Relaxed crystal structures

AuTi5N4 (P63/mmc), relaxed in PBEsol:
{"group": "P6_3/mmc", "cell": {"a": 2.979, "c": 28.059}, "sites": [["Ti", "2a", 0, 0, 0], ["Ti", "4f", "1/3", "2/3", 0.5868], ["Ti", "4f", "1/3", "2/3", 0.1696], ["N", "4f", "1/3", "2/3", 0.0429], ["N", "4e", 0, 0, 0.1307], ["Au", "2d", "1/3", "2/3", 0.75]]}
